Relaxed structures from a DFT study of a free-standing (100) film of 6 cation layers cut from brookite (Pbca) TiO2; indexed on a 9.2 × 5.4 × 5.1 Å cell, at -2% biaxial strain, bare

They can include metastable forms, forms that only their symmetry keeps from distorting, and reference structures, such as a clean host or a free molecule. Many lattices were held, and may come from another functional. Learned potentials proposed many of the starting structures, and made any amorphous part.

A bulk crystal (TiO2), relaxed in r2SCAN+rVV10 with the lattice of the film's plane held:
{"group": "Pbca", "cell": {"a": 5.02, "b": 9.371, "c": 5.333}, "sites": [["O", "8c", 0.0371, 0.7321, 0.1165], ["O", "8c", 0.1861, 0.5113, 0.3486], ["Ti", "8c", 0.1368, 0.1289, 0.0878]]}

A film (24 O and 12 Ti atoms), relaxed in r2SCAN+rVV10:
36
Lattice="5.0205 0 0 0 5.3326 0 0 0 27.6" pbc="T T F"
O 0.212 0.76 6.982
O 2.723 1.876 6.981
Ti 1.68 0.681 7.987
Ti 4.191 1.957 7.987
O 3.452 0.821 9.15
O 0.942 1.818 9.149
O 4.131 3.506 9.152
O 1.621 4.465 9.152
Ti 0.634 3.219 10.33
Ti 3.144 4.753 10.331
O 2.306 3.262 11.289
O 4.817 4.711 11.289
O 2.31 0.585 11.644
O 4.821 2.055 11.644
Ti 0.678 0.493 12.6
Ti 3.188 2.147 12.6
O 4.066 0.794 13.705
O 1.555 1.846 13.705
O 3.426 3.461 13.894
O 0.916 4.512 13.894
Ti 1.793 3.159 14.999
Ti 4.303 4.814 15
O 0.16 3.252 15.956
O 2.671 4.722 15.956
O 0.165 0.596 16.31
O 2.675 2.045 16.31
Ti 1.837 0.553 17.269
Ti 4.347 2.087 17.269
O 3.36 0.84 18.447
O 0.85 1.8 18.447
O 4.037 3.487 18.451
O 1.527 4.486 18.451
Ti 0.789 3.348 19.613
Ti 3.3 4.624 19.613
O 2.258 3.427 20.618
O 4.768 4.543 20.619

A film (24 O and 12 Ti atoms), relaxed in r2SCAN+rVV10:
36
Lattice="5.0205 0 0 0 5.3326 0 0 0 27.7" pbc="T T F"
O 3.55 3.419 7.015
O 1.039 4.529 7.014
Ti 2.115 3.406 8.056
Ti 4.625 4.545 8.056
O 0.326 3.226 9.064
O 2.836 4.727 9.062
O 0.246 0.625 9.307
O 2.756 1.995 9.308
Ti 1.83 0.518 10.318
Ti 4.34 2.103 10.319
O 3.496 0.791 11.428
O 0.986 1.83 11.428
O 4.126 3.445 11.608
O 1.616 4.508 11.608
Ti 0.719 3.146 12.714
Ti 3.229 4.809 12.716
O 2.362 3.258 13.68
O 4.872 4.697 13.68
O 2.362 0.592 14.02
O 4.872 2.031 14.021
Ti 0.719 0.48 14.986
Ti 3.229 2.144 14.985
O 4.126 0.78 16.093
O 1.616 1.843 16.093
O 3.496 3.458 16.273
O 0.986 4.497 16.273
Ti 1.83 3.185 17.382
Ti 4.34 4.77 17.382
O 0.246 3.293 18.394
O 2.756 4.663 18.393
O 0.325 0.561 18.637
O 2.836 2.062 18.638
Ti 2.115 0.742 19.644
Ti 4.625 1.881 19.645
O 3.55 0.755 20.685
O 1.04 1.866 20.686
